Relaxed point defects in SiC (F-43m)

Each is one defect in a periodic cell, named by the atoms that it adds and removes. Nearby atoms may have rearranged, and its site needn't be the most stable one. Unless it was free, the lattice is the bulk crystal's, which may come from another functional.

Cu in place of one Si atom (C36CuSi35, charge -3), relaxed in r2SCAN:
72
Lattice="0 -4.3564 8.7127 8.7127 0 4.3564 -4.3564 8.7127 0" pbc="T T T"
Cu 0.004 0.001 0.002
C -1.088 3.267 1.091
C 1.18 1.172 1.176
Si 2.163 0.024 2.158
Si 0.029 2.159 2.155
Si -2.176 4.358 2.169
Si 2.187 4.362 2.187
Si 0 6.543 2.179
C 1.095 -1.09 3.266
C -1.083 1.097 3.259
C 3.288 1.085 3.287
C 1.092 3.287 3.279
C -1.089 5.446 3.267
C 3.26 5.454 3.27
C 1.088 7.621 3.269
Si 0 0.006 4.337
Si 2.185 2.185 4.349
Si 6.556 2.162 4.331
Si 4.375 0.004 4.361
Si -2.169 2.172 4.355
Si 0.005 4.356 4.36
Si 4.353 4.377 4.354
Si -2.186 6.536 4.356
Si 2.196 6.557 4.385
C 3.271 -1.09 5.446
C 1.095 1.09 5.438
C -1.076 3.27 5.428
C -3.264 5.444 5.444
C 1.07 5.432 5.446
C 5.451 1.092 5.453
C 3.268 3.274 5.452
C 5.446 5.446 5.451
C 3.18 7.536 5.534
Si -0.026 -2.199 6.549
Si 2.175 -0.007 6.536
Si 6.559 -0.022 6.516
Si -0.006 2.174 6.53
Si 4.366 2.179 6.533
Si 2.175 4.365 6.541
Si -0.001 6.529 6.543
Si 4.332 6.554 6.519
Si -2.201 4.329 6.554
C -3.179 3.176 7.537
C 1.097 -1.097 7.618
C 5.427 -1.083 7.633
C -1.07 1.067 7.625
C 3.265 1.092 7.621
C 1.083 3.262 7.624
C 5.448 3.268 7.627
C -1.097 5.441 7.618
C 3.272 5.426 7.645
Si 2.16 -2.203 8.736
Si 6.528 -2.176 8.712
Si 0.006 -0.016 8.708
Si 4.36 -0.001 8.718
Si -2.197 2.194 8.688
Si 2.18 2.18 8.721
Si -0.019 4.359 8.708
Si 4.353 4.351 8.731
C 5.422 -3.273 9.783
C 3.274 -1.068 9.801
C 7.629 -1.072 9.778
C 1.088 1.085 9.803
C 5.443 1.08 9.781
C -1.089 3.261 9.802
C 3.262 3.258 9.808
Si 4.355 -2.171 10.891
Si 6.534 0.001 10.884
Si 4.381 2.195 10.913
Si 2.193 4.383 10.912
C 7.534 -3.181 11.892
C 5.429 -1.065 11.985

Cu in place of one Si atom (C36CuSi35, charge +1, atomic moments summing to 1.3 μB), relaxed in r2SCAN:
72
Lattice="0 -4.3564 8.7127 8.7127 0 4.3564 -4.3564 8.7127 0" pbc="T T T"
C 1.149 1.171 1.147
C -1.092 3.277 1.092
Si 2.181 -0.024 2.18
Si -0.021 2.188 2.185
Si -2.18 4.358 2.185
Si 0.001 6.529 2.178
C 1.089 -1.091 3.269
C -1.094 1.093 3.267
C 3.268 1.094 3.266
C 1.096 3.276 3.272
C -1.089 5.448 3.268
C 3.267 5.444 3.268
C 1.089 7.622 3.268
Si 2.169 6.52 4.343
Si 0.004 0.004 4.353
Si 4.357 -0.005 4.358
Si 2.177 2.18 4.357
Si 6.525 2.192 4.375
Si -0.004 4.358 4.353
Si 4.353 4.357 4.361
Si -2.174 6.535 4.359
Cu 4.357 8.706 4.356
C 3.269 -1.088 5.444
C 1.091 1.09 5.44
C 5.439 1.094 5.444
C -1.081 3.263 5.435
C 3.267 3.27 5.446
C -3.264 5.447 5.444
C 1.089 5.443 5.448
C 5.445 5.442 5.449
C 3.205 7.564 5.514
Si 0.02 -2.164 6.525
Si 4.358 -2.177 6.532
Si 2.183 0.007 6.529
Si 6.521 0.009 6.544
Si 0.002 2.176 6.531
Si 4.353 2.182 6.537
Si -2.168 4.363 6.523
Si 2.177 4.352 6.535
Si 4.369 6.519 6.546
C 1.095 -1.08 7.619
C 5.435 -1.092 7.631
C -1.083 1.081 7.619
C 3.268 1.092 7.622
C -3.199 3.204 7.562
C 1.087 3.264 7.624
C 5.444 3.269 7.625
C -1.082 5.446 7.623
C 3.264 5.437 7.631
Si 2.188 -2.169 8.691
Si 6.537 -2.178 8.713
Si 0.005 0 8.714
Si 4.353 0.003 8.709
Si -2.17 2.16 8.726
Si 2.177 2.175 8.709
Si 6.532 2.181 8.712
Si 0.002 4.348 8.711
Si 4.359 4.352 8.717
C 5.446 -3.263 9.803
C 3.275 -1.08 9.808
C 7.621 -1.08 9.791
C 1.09 1.089 9.802
C 5.446 1.089 9.801
C -1.087 3.262 9.8
C 3.267 3.264 9.801
Si 4.358 -2.178 10.892
Si 2.176 -0.001 10.888
Si 6.536 0 10.89
Si 4.341 2.163 10.882
Si 2.18 4.336 10.891
C 7.57 -3.185 11.927
C 5.438 -1.079 11.978

Cu in place of one Si atom (C36CuSi35, charge +3), relaxed in r2SCAN:
72
Lattice="0 -4.3564 8.7127 8.7127 0 4.3564 -4.3564 8.7127 0" pbc="T T T"
C -1.089 3.266 1.085
C 1.166 1.149 1.166
Si 2.202 -0.033 2.195
Si -0.027 2.18 2.193
Si -2.178 4.346 2.184
Si -0.001 6.521 2.167
C 1.093 -1.089 3.272
C -1.1 1.093 3.275
C 3.274 1.095 3.269
C 1.102 3.273 3.273
C -1.091 5.446 3.257
C 3.268 5.437 3.261
C 1.081 7.62 3.254
Si -0.01 4.362 4.342
Si 2.161 6.515 4.306
Si 0.005 0.001 4.355
Si 4.354 -0.012 4.356
Si 2.179 2.174 4.359
Si 6.519 2.184 4.384
Si 4.353 4.347 4.36
Si -2.166 6.534 4.352
C 3.269 -1.091 5.439
C 1.089 1.086 5.437
C 5.434 1.09 5.44
C -1.087 3.261 5.433
C 3.267 3.269 5.44
C -3.268 5.448 5.429
C 5.447 5.435 5.442
C 1.098 5.454 5.44
C 3.227 7.574 5.487
Si 0.03 -2.167 6.513
Si 2.183 0.002 6.523
Si 6.518 0.032 6.541
Si 0.003 2.177 6.524
Si 4.345 2.181 6.534
Si -2.17 4.39 6.514
Si 2.18 4.351 6.521
Si 0.002 6.539 6.52
Si 4.4 6.518 6.546
C 1.088 -1.086 7.615
C 5.44 -1.092 7.622
C -1.09 1.09 7.608
C 3.263 1.089 7.614
C -3.224 3.216 7.569
C 1.085 3.267 7.61
C 5.44 3.266 7.618
C 3.259 5.447 7.615
C -1.079 5.45 7.614
Cu -0.002 -4.316 8.703
Si 2.192 -2.173 8.679
Si 6.534 -2.182 8.705
Si 0.003 -0.003 8.716
Si 4.343 0.007 8.699
Si -2.167 2.161 8.747
Si 2.17 2.171 8.693
Si 6.521 2.182 8.71
Si 0.002 4.343 8.697
Si 4.363 4.349 8.702
C 5.436 -3.263 9.788
C 3.277 -1.082 9.807
C 7.61 -1.082 9.792
C 1.089 1.087 9.793
C 5.441 1.097 9.807
C -1.084 3.266 9.795
C 3.257 3.267 9.779
Si 4.358 -2.186 10.888
Si 2.168 -0.007 10.877
Si 6.528 0 10.892
Si 4.307 2.16 10.866
Si 2.157 4.32 10.86
C 7.556 -3.225 11.902
C 5.443 -1.087 11.97

Cu in place of one Si atom (C36CuSi35, charge -2, atomic moments summing to 0.7 μB), relaxed in r2SCAN:
72
Lattice="0 -4.3564 8.7127 8.7127 0 4.3564 -4.3564 8.7127 0" pbc="T T T"
Cu -4.353 8.71 0.002
C 1.181 1.179 1.137
C -1.089 3.276 1.091
Si 2.173 0.013 2.155
Si 0.017 2.173 2.154
Si -2.177 4.362 2.175
Si 0.004 6.544 2.183
C -1.083 1.094 3.25
C 1.092 -1.088 3.258
C 3.281 1.091 3.275
C 1.096 3.282 3.27
C -1.088 5.448 3.269
C 3.261 5.456 3.275
C 1.089 7.623 3.275
Si 0.002 0.007 4.338
Si 2.185 2.186 4.35
Si 6.537 2.186 4.343
Si 4.368 0.006 4.361
Si -2.168 2.175 4.352
Si 0.003 4.353 4.356
Si 4.353 4.378 4.358
Si -2.185 6.536 4.358
Si 2.182 6.542 4.385
C 3.27 -1.087 5.445
C 1.098 1.092 5.438
C 5.446 1.097 5.45
C -1.075 3.265 5.43
C 1.069 5.427 5.444
C 3.267 3.276 5.45
C -3.264 5.445 5.455
C 5.45 5.446 5.451
C 3.18 7.538 5.514
Si 2.182 0.002 6.536
Si 6.547 -0.02 6.513
Si 0.002 2.175 6.532
Si 4.364 2.184 6.534
Si 2.175 4.363 6.541
Si 0.004 6.53 6.538
Si 4.333 6.544 6.518
Si -0.013 -2.182 6.554
Si -2.183 4.333 6.553
C 1.105 -1.087 7.621
C 5.43 -1.084 7.634
C -1.062 1.067 7.626
C 3.268 1.099 7.626
C -3.166 3.185 7.57
C 1.089 3.264 7.629
C 5.449 3.27 7.629
C -1.085 5.445 7.621
C 3.27 5.431 7.645
Si 2.186 -2.179 8.719
Si 6.534 -2.173 8.714
Si 0.013 -0.009 8.711
Si 4.364 0.007 8.716
Si -2.175 2.177 8.697
Si 2.185 2.186 8.728
Si -0.004 4.361 8.714
Si 4.357 4.355 8.733
C 5.435 -3.265 9.797
C 3.28 -1.065 9.802
C 7.631 -1.072 9.783
C 1.093 1.09 9.807
C 5.451 1.089 9.789
C -1.082 3.261 9.801
C 3.271 3.266 9.825
Si 4.359 -2.162 10.892
Si 2.191 0.01 10.898
Si 6.54 0.005 10.888
Si 4.383 2.189 10.92
Si 2.191 4.382 10.923
C 7.544 -3.165 11.929
C 5.429 -1.059 11.985

Cu in place of one Si atom (C36CuSi35, charge +2, atomic moments summing to 0.6 μB), relaxed in r2SCAN:
72
Lattice="0 -4.3564 8.7127 8.7127 0 4.3564 -4.3564 8.7127 0" pbc="T T T"
C -1.094 3.267 1.093
C 1.159 1.144 1.164
Si 2.197 -0.033 2.199
Si -0.03 2.175 2.195
Si -2.183 4.352 2.188
Si 2.171 4.351 2.175
Si -0.002 6.52 2.178
C 1.091 -1.089 3.279
C -1.1 1.089 3.281
C 3.271 1.091 3.277
C 1.099 3.27 3.275
C -1.092 5.443 3.267
C 3.269 5.445 3.27
C 1.081 7.618 3.265
Si -0.005 4.357 4.349
Si 2.162 6.523 4.332
Si 0.005 0.001 4.365
Si 4.353 -0.013 4.365
Si 2.177 2.173 4.365
Si 6.518 2.176 4.39
Si 4.352 4.352 4.368
Si -2.17 6.531 4.36
Cu 4.356 8.706 4.363
C 3.267 -1.093 5.449
C 1.089 1.087 5.447
C -1.081 3.266 5.437
C 3.265 3.268 5.449
C -3.265 5.445 5.438
C 1.096 5.449 5.448
C 5.442 5.446 5.449
C 5.429 1.089 5.452
C 3.201 7.595 5.514
Si 0.027 -2.179 6.525
Si 4.358 -2.177 6.534
Si 2.18 0 6.533
Si 0.003 2.178 6.533
Si 4.344 2.179 6.542
Si -2.156 4.374 6.513
Si 2.177 4.351 6.534
Si 6.505 0.018 6.562
Si 4.382 6.527 6.553
C 1.087 -1.09 7.624
C 5.432 -1.09 7.638
C -1.091 1.089 7.62
C 3.262 1.087 7.625
C -3.203 3.236 7.559
C 1.086 3.266 7.623
C 5.439 3.266 7.626
C -1.078 5.446 7.622
C 3.26 5.449 7.624
Si 2.189 -2.18 8.687
Si 6.532 -2.181 8.717
Si 0.001 -0.004 8.72
Si 4.342 0.001 8.712
Si -2.168 2.168 8.74
Si 2.17 2.169 8.704
Si 6.529 2.183 8.718
Si 0.001 4.344 8.709
Si 4.36 4.352 8.711
C 5.439 -3.265 9.801
C 3.27 -1.086 9.816
C 7.612 -1.086 9.801
C 1.087 1.086 9.803
C 5.442 1.092 9.812
C -1.084 3.262 9.805
C 3.259 3.265 9.79
Si 4.355 -2.187 10.896
Si 6.531 -0.003 10.901
Si 4.326 2.168 10.878
Si 2.161 4.32 10.877
C 7.555 -3.221 11.915
C 5.439 -1.089 11.98

Cu in place of one Si atom (C72CuSi71, charge -1, atomic moments summing to 1.3 μB), relaxed in r2SCAN:
144
Lattice="-8.7127 -6.5346 6.5346 -8.7127 -6.5346 -6.5346 8.7127 -6.5346 6.5346" pbc="T T T"
C -9.89 -7.672 -5.343
Si -8.732 -8.699 -4.353
Si -6.538 -6.54 -4.354
C -9.804 -9.815 -3.25
C -5.448 -9.799 -3.268
C -7.625 -7.624 -3.258
C -5.437 -5.444 -3.256
Si -8.718 -10.894 -2.173
Si -10.897 -8.714 -2.175
Si -6.537 -8.71 -2.178
Si -4.349 -6.532 -2.174
C -11.984 -9.805 -1.085
C -7.624 -9.804 -1.088
C -3.27 -9.798 -1.09
C -9.802 -7.624 -1.087
C -5.444 -7.62 -1.089
C -3.261 -5.441 -1.086
Si -4.351 -13.067 -0.001
Si -10.893 -10.891 0.002
Si -6.532 -10.891 -0.002
Si -2.172 -10.905 0.003
Si -8.713 -8.714 0
Si -4.354 -8.712 -0.004
Si 0 -8.723 -0.001
Si -6.536 -6.534 0
Si -2.169 -6.534 -0.004
Si -4.357 -4.356 0.003
Si 0 -4.343 0
Si -2.171 -2.161 0.021
Cu -0.002 -0.063 0.004
C -9.803 -14.154 1.087
C -11.982 -11.98 1.092
C -7.622 -11.983 1.085
C -3.269 -11.983 1.094
C -9.802 -9.804 1.089
C -5.441 -9.805 1.085
C -1.09 -9.805 1.09
C -7.624 -7.625 1.087
C -3.256 -7.623 1.078
C 1.083 -7.626 1.092
C -5.444 -5.448 1.085
C -1.087 -5.442 1.089
C -3.277 -3.277 1.093
C 1.084 -3.255 1.088
C 1.153 -11.915 1.162
Si -4.356 -15.247 2.186
Si -10.891 -13.066 2.181
Si -6.532 -13.07 2.177
Si -2.189 -13.084 2.194
Si -13.07 -10.889 2.181
Si -8.708 -10.893 2.174
Si -4.354 -10.897 2.176
Si -0.007 -10.901 2.181
Si -10.889 -8.71 2.178
Si -6.529 -8.713 2.175
Si -2.175 -8.716 2.174
Si 2.175 -8.716 2.18
Si -4.346 -6.539 2.166
Si -0.002 -6.533 2.179
Si -2.178 -4.354 2.183
Si 2.17 -4.345 2.173
C -5.419 -7.623 3.239
C -11.979 -14.158 3.268
C -7.622 -14.158 3.265
C -3.294 -14.157 3.297
C -9.8 -11.977 3.268
C -5.446 -11.982 3.268
C -1.096 -11.981 3.278
C -11.977 -9.798 3.269
C -7.622 -9.813 3.252
C -3.264 -9.805 3.265
C 1.085 -9.793 3.278
C -9.801 -7.623 3.259
C -1.092 -7.622 3.269
C 3.266 -7.622 3.267
C -3.268 -5.449 3.266
C 1.087 -5.442 3.268
Si -4.357 -8.714 4.348
Si -6.525 -6.546 4.339
Si -10.887 -15.253 4.353
Si -6.538 -15.25 4.359
Si -8.711 -13.069 4.355
Si -4.368 -13.073 4.367
Si -0.002 -13.068 4.356
Si -10.883 -10.88 4.363
Si -6.535 -10.889 4.353
Si -2.18 -10.894 4.358
Si 2.178 -10.887 4.357
Si -8.696 -8.698 4.354
Si -0.001 -8.708 4.36
Si 4.359 -8.708 4.359
Si -2.181 -6.535 4.358
Si 2.178 -6.53 4.354
Si -4.359 -4.361 4.358
Si 4.359 -4.354 4.353
C -7.535 -7.669 5.346
C -7.623 -16.34 5.442
C -9.798 -14.161 5.442
C -7.626 -11.978 5.446
C -3.269 -11.983 5.449
C 1.089 -11.978 5.446
C -9.798 -9.789 5.448
C -5.437 -9.811 5.442
C -1.092 -9.798 5.446
C 3.269 -9.799 5.447
C -3.271 -7.624 5.446
C 1.09 -7.619 5.446
C 5.445 -7.622 5.445
C -5.442 -5.449 5.439
C 3.269 -5.443 5.442
C -5.456 -14.158 5.455
C -1.091 -5.45 5.451
Si -6.54 -17.438 6.53
Si -4.358 -15.245 6.537
Si -6.543 -13.07 6.538
Si -2.177 -13.068 6.534
Si -4.357 -10.892 6.532
Si 0 -10.888 6.533
Si -6.543 -8.696 6.517
Si -2.181 -8.711 6.535
Si 2.18 -8.71 6.534
Si -4.363 -6.533 6.535
Si 0 -6.534 6.535
C -5.44 -16.331 7.624
C -3.267 -14.155 7.622
C -5.453 -11.976 7.621
C -1.089 -11.977 7.621
C -3.27 -9.801 7.623
C 1.091 -9.799 7.62
C -5.445 -7.624 7.624
C 3.27 -7.623 7.623
Si -4.362 -13.066 8.708
Si 0.001 -13.067 8.712
Si -2.177 -10.889 8.712
Si 2.179 -10.893 8.71
Si -4.359 -8.71 8.71
Si 0 -8.709 8.708
C -3.275 -11.979 9.791
C 1.096 -11.98 9.789
C -1.084 -9.795 9.79
C 3.264 -9.805 9.804
Si -2.174 -13.073 10.888
Si 0.006 -10.901 10.886
C -1.148 -11.916 11.905

Cu in place of one Si atom (C72CuSi71, atomic moments summing to 1.9 μB), relaxed in r2SCAN:
144
Lattice="-8.7127 -6.5346 6.5346 -8.7127 -6.5346 -6.5346 8.7127 -6.5346 6.5346" pbc="T T T"
C -9.874 -7.693 -5.373
Si -6.53 -6.544 -4.35
C -9.801 -9.81 -3.257
C -7.622 -7.626 -3.262
C -5.437 -5.446 -3.259
Si -8.711 -10.895 -2.172
Si -10.889 -8.712 -2.178
Si -6.534 -8.715 -2.174
Si -8.713 -6.534 -2.179
Si -4.353 -6.538 -2.174
C -5.444 -11.98 -1.087
C -11.979 -9.801 -1.09
C -7.623 -9.803 -1.086
C -3.275 -9.793 -1.088
C -9.8 -7.623 -1.089
C -5.448 -7.622 -1.087
C -3.266 -5.446 -1.088
Si -13.072 -13.068 0.001
Si -8.713 -13.069 0.001
Si -4.355 -13.068 0.001
Si -10.893 -10.892 0
Si -6.534 -10.891 0.002
Si -2.184 -10.885 0.01
Si -8.714 -8.714 0.001
Si -4.359 -8.708 0.003
Si 0 -8.713 0.001
Si -6.538 -6.534 0
Si -2.176 -6.534 0
Si -4.36 -4.36 -0.003
Si 0 -4.356 0
Si -2.184 -2.183 -0.008
Cu 0 -0.003 0.001
C -5.445 -14.156 1.089
C -11.981 -11.982 1.089
C -7.624 -11.981 1.088
C -3.272 -11.975 1.093
C -9.803 -9.804 1.087
C -5.446 -9.8 1.09
C -1.092 -9.797 1.093
C -7.625 -7.623 1.09
C -3.265 -7.621 1.089
C 1.087 -7.624 1.091
C -5.448 -5.446 1.087
C -1.088 -5.445 1.09
C -3.276 -3.276 1.09
C 1.091 -3.271 1.092
C 1.159 -11.911 1.159
Si -4.356 -15.245 2.178
Si -10.892 -13.07 2.178
Si -6.534 -13.067 2.178
Si -2.185 -13.059 2.185
Si -13.069 -10.892 2.177
Si -8.715 -10.896 2.174
Si -4.36 -10.887 2.182
Si -0.008 -10.884 2.185
Si -10.892 -8.715 2.175
Si -6.536 -8.712 2.179
Si -2.18 -8.709 2.181
Si 2.177 -8.713 2.179
Si -8.713 -6.534 2.18
Si -4.353 -6.53 2.174
Si 0 -6.534 2.181
Si -2.176 -4.355 2.179
Si 2.178 -4.359 2.181
Si 0.007 -2.184 2.185
C -11.979 -14.16 3.268
C -7.623 -14.156 3.266
C -3.275 -14.157 3.277
C -9.802 -11.983 3.266
C -5.446 -11.979 3.269
C -1.092 -11.977 3.272
C -11.981 -9.803 3.266
C -7.624 -9.812 3.259
C -3.267 -9.8 3.27
C 1.087 -9.792 3.277
C -9.805 -7.626 3.263
C -5.437 -7.623 3.259
C -1.091 -7.621 3.271
C 3.266 -7.624 3.268
C -3.266 -5.444 3.267
C 1.09 -5.447 3.271
C 3.267 -3.269 3.27
Si -8.72 -8.718 4.35
Si -6.529 -6.525 4.35
Si -10.889 -15.248 4.357
Si -6.534 -15.244 4.355
Si -8.712 -13.069 4.357
Si -4.36 -13.066 4.362
Si -10.892 -10.894 4.354
Si -6.536 -10.891 4.358
Si -2.179 -10.889 4.361
Si 2.177 -10.892 4.356
Si -4.358 -8.712 4.359
Si -0.002 -8.707 4.362
Si 4.353 -8.715 4.354
Si -2.18 -6.533 4.359
Si 2.179 -6.535 4.359
Si -4.354 -4.353 4.354
Si 4.358 -4.358 4.358
C -7.622 -16.332 5.443
C -9.8 -14.159 5.446
C -5.447 -14.157 5.447
C -7.624 -11.98 5.447
C -3.265 -11.981 5.449
C 1.087 -11.979 5.445
C -9.804 -9.805 5.443
C -5.437 -9.811 5.447
C -1.09 -9.799 5.449
C 3.265 -9.802 5.445
C -7.552 -7.694 5.375
C -3.269 -7.623 5.448
C 1.089 -7.621 5.449
C 5.44 -7.626 5.443
C -5.442 -5.442 5.442
C -1.089 -5.447 5.449
Si -6.529 -17.419 6.526
Si -4.352 -15.243 6.532
Si -6.537 -13.07 6.536
Si -2.175 -13.069 6.536
Si -4.353 -10.895 6.539
Si -0.001 -10.89 6.535
Si -6.529 -8.718 6.544
Si -2.18 -8.712 6.537
Si 2.179 -8.711 6.535
C -5.437 -16.328 7.624
C -3.265 -14.157 7.623
C -5.448 -11.982 7.624
C -1.088 -11.979 7.625
C -3.266 -9.803 7.626
C 1.09 -9.8 7.622
C -5.442 -7.627 7.628
C -1.089 -7.622 7.622
Si -4.36 -13.072 8.71
Si -2.177 -10.892 8.715
Si 2.179 -10.888 8.71
Si -4.355 -8.715 8.716
Si 0.002 -8.708 8.709
C -3.275 -11.981 9.795
C 1.091 -11.976 9.798
C -1.088 -9.793 9.794
C 3.267 -9.8 9.801
Si -2.184 -13.079 10.886
Si 0.007 -10.885 10.885
C -1.159 -11.91 11.912

Mn in place of one Si atom (C36MnSi35, charge +3, atomic moments summing to 2 μB), relaxed in r2SCAN:
72
Lattice="0 -4.3564 8.7127 8.7127 0 4.3564 -4.3564 8.7127 0" pbc="T T T"
C 1.101 1.103 1.099
C -1.089 3.273 1.095
Si 2.195 -0.017 2.192
Si -0.02 2.179 2.189
Si -2.18 4.346 2.183
Si 2.177 4.341 2.174
Si 0.003 6.522 2.177
C 1.101 -1.083 3.276
C -1.089 1.096 3.278
C 3.273 1.098 3.269
C 1.088 3.269 3.265
C 3.261 5.441 3.26
C -1.084 5.45 3.268
C 1.085 7.629 3.261
Si 2.171 6.521 4.331
Si 0.003 -0.008 4.357
Si 4.361 -0.002 4.357
Si 2.185 2.173 4.359
Si 6.524 2.183 4.377
Si -0.001 4.345 4.353
Si 4.357 4.353 4.36
Si -2.169 6.528 4.357
C 3.274 -1.078 5.446
C 1.092 1.1 5.445
C -1.088 3.271 5.448
C 3.266 3.281 5.446
C -3.261 5.452 5.442
C 1.095 5.458 5.441
C 5.444 1.1 5.454
C 5.451 5.447 5.454
C 3.26 7.617 5.456
Si 0.019 -2.173 6.522
Si 2.181 -0.005 6.531
Si 6.528 0.018 6.542
Si -0.001 2.168 6.535
Si 4.351 2.176 6.538
Si -2.171 4.369 6.525
Si 2.181 4.354 6.535
Si 0.006 6.532 6.529
Si 4.381 6.525 6.548
C 1.092 -1.081 7.617
C 5.449 -1.08 7.622
C -1.089 1.096 7.628
C 3.264 1.1 7.622
C -3.259 3.257 7.615
C 1.085 3.28 7.618
C 5.448 3.274 7.631
C -1.084 5.456 7.613
C 3.269 5.458 7.627
Si 2.188 -2.177 8.689
Si 6.531 -2.182 8.712
Si 0.001 -0.013 8.714
Si 4.351 -0.008 8.708
Si -2.169 2.165 8.737
Si 2.17 2.169 8.708
Si 6.528 2.171 8.718
Si 4.355 4.349 8.715
Mn -4.355 4.356 8.711
Si -0.003 4.352 8.71
C 5.441 -3.257 9.797
C 3.264 -1.087 9.797
C 7.627 -1.082 9.807
C 1.085 1.091 9.798
C 5.444 1.095 9.809
C -1.084 3.273 9.805
C 3.257 3.27 9.794
Si 4.358 -2.183 10.892
Si 6.531 -0.007 10.894
Si 4.328 2.161 10.877
Si 2.163 4.338 10.876
C 7.613 -3.256 11.969
C 5.449 -1.084 11.983
